Relaxed structures from a DFT study of Cl on O's site in amorphous InGaZnO4 (cooled at 270 K/ps)

They can include metastable forms and reference structures, such as a clean host or a free molecule. Learned potentials proposed many of the starting structures, and made any amorphous part.

A periodic cell (24 Ga, 24 In, 96 O and 24 Zn atoms), relaxed in r2SCAN:
168
Lattice="12.9558 0 0 0 12.9558 0 0 0 12.9558" pbc="T T T"
O 4.409 4.57 0.025
Zn 4.85 11.817 0.124
O 7.665 1.605 0.171
Ga 10.216 5.183 0.235
O 9.475 6.869 0.235
Zn 12.416 2.864 0.365
Zn 4.774 1.98 0.517
Ga 1.806 10.746 0.487
Zn 12.341 0.225 0.645
O 11.93 4.68 0.564
O 10.706 1.604 0.656
Zn 7.429 3.521 0.765
Ga 5.027 6.141 0.835
O 5.34 10.192 1.028
O 3.543 7.195 1.227
O 9.83 9.6 1.242
O 0.247 11.518 1.216
O 7.954 12.136 1.179
O 2.87 1.261 1.317
O 9.214 4.084 1.299
O 5.367 0.223 1.357
In 0.546 5.758 1.42
O 1.742 4.076 1.512
O 12.218 7.505 1.524
O 0.026 1.624 1.836
O 5.974 2.742 1.784
Zn 10.081 7.815 1.788
Ga 7.146 0.749 1.9
O 2.317 10.024 2.102
Zn 8.566 10.603 2.06
Ga 1.715 2.373 2.213
Ga 9.975 2.682 2.185
O 5.83 5.532 2.377
Zn 4.021 0.331 2.706
Zn 3.339 8.482 2.673
O 8.595 1.711 2.821
Ga 5.58 10.233 2.849
Ga 5.36 3.864 3.091
In 0.623 10.755 3.084
O 11.147 3.3 3.449
O 0.971 6.316 3.414
O 5.141 8.548 3.371
O 10.21 7.034 3.482
O 7.317 10.441 3.464
O 3.59 3.775 3.567
Zn 12.34 1.873 3.712
O 4.456 11.471 3.742
O 6.784 0.385 3.791
Zn 5.948 6.867 3.767
In 12.226 7.441 3.767
O 12.258 9.51 3.882
O 1.339 2.075 4.03
Zn 2.564 5.397 3.953
O 4.049 1.271 4.351
O 6.529 3.461 4.442
Ga 7.687 1.878 4.515
O 1.542 11.794 4.594
O 4.188 6.373 4.747
O 2.823 9.108 4.769
Ga 2.896 2.604 4.968
O 7.412 6.601 4.961
Ga 3.119 10.898 4.964
O 11.93 0.519 5.067
Ga 7.896 11.046 5.071
In 9.223 7.593 5.221
Zn 10.702 3.714 5.316
In 5.347 12.947 5.282
O 8.96 2.899 5.442
In 7.837 4.666 5.514
O 9.046 9.697 5.541
O 8.953 12.528 5.514
Ga 4.023 8.017 5.65
O 2.213 4.307 5.696
In 0.895 0.412 5.805
Zn 12.181 9.655 5.76
O 11.367 7.839 5.859
O 9.962 5.531 6.161
Ga 10.648 12.788 6.174
O 6.695 1.376 6.275
O 5.448 8.999 6.283
Zn 3.827 5.334 6.404
O 6.597 11.519 6.372
O 2.414 1.574 6.498
O 3.786 11.831 6.461
O 12.135 3.339 6.593
O 11.299 11.132 6.722
Ga 0.792 4.192 6.908
Ga 11.401 6.397 7.018
O 0.74 9.46 6.952
O 0.228 6.007 7.096
O 3.198 7.075 7.087
O 8.539 7.861 7.371
Ga 6.733 8.251 7.438
In 7.895 12.908 7.408
O 7.397 4.482 7.522
In 9.672 9.82 7.542
O 4.794 4.266 7.598
O 10.014 0.809 7.681
In 1.382 7.721 7.726
In 4.943 10.586 7.769
O 0.82 12.641 7.812
In 6.191 2.604 7.855
Zn 11.027 2.56 8.088
Zn 8.895 5.805 8.116
O 5.691 6.948 8.105
In 2.885 0.397 8.178
In 12.814 10.743 8.316
O 1.676 3.565 8.356
O 3.416 9.376 8.644
O 10.701 6.591 8.748
O 11.309 9.233 8.661
O 6.511 9.573 8.745
O 4.339 1.852 8.772
Ga 6.173 5.309 8.792
O 8.78 11.316 8.763
O 9.948 3.999 8.865
O 7.078 0.922 9.031
In 3.537 3.83 9.234
O 4.154 12.008 9.314
In 4.066 7.518 9.397
O 12.149 1.765 9.481
In 9.856 0.069 9.736
O 7.761 5.833 9.745
O 1.9 7.179 9.661
O 11.645 11.99 9.681
Ga 0.169 0.2 9.754
O 6.325 3.473 9.832
Ga 10.988 5.152 9.942
O 1.86 1.002 9.996
O 4.676 5.556 10.032
Zn 7.866 9.878 10.015
O 1.041 10.987 10.035
O 12.708 4.742 10.084
Ga 10.905 8.17 10.072
In 0.757 2.958 10.166
In 5.363 0.681 10.271
In 8.389 3.659 10.385
In 2.991 10.44 10.428
O 9.119 8.317 10.635
Ga 0.958 6 10.714
O 9.453 1.9 10.765
O 2.259 4.48 10.813
O 12.126 7.078 10.927
O 4.117 8.768 11.306
Zn 12.436 11.083 11.344
Zn 5.518 4.415 11.445
O 9.885 4.958 11.379
O 11.367 9.555 11.64
O 6.047 12.209 11.586
O 4.147 1.699 11.707
In 8.007 6.591 11.684
O 9.293 12.388 11.717
O 0.141 12.87 11.84
O 7.572 9.974 11.959
In 2.217 0.801 12.129
O 7.333 4.551 12.116
O 1.038 2.567 12.245
O 1.455 9.334 12.342
Zn 9.496 9.376 12.342
O 2.982 11.715 12.368
Ga 7.639 11.805 12.358
Ga 9.294 1.191 12.457
O 1.303 6.532 12.507
Zn 2.832 7.879 12.531
Zn 5.785 9.007 12.529
In 12.666 8.204 12.595
Zn 2.55 4.089 12.678
O 6.211 7.141 12.706
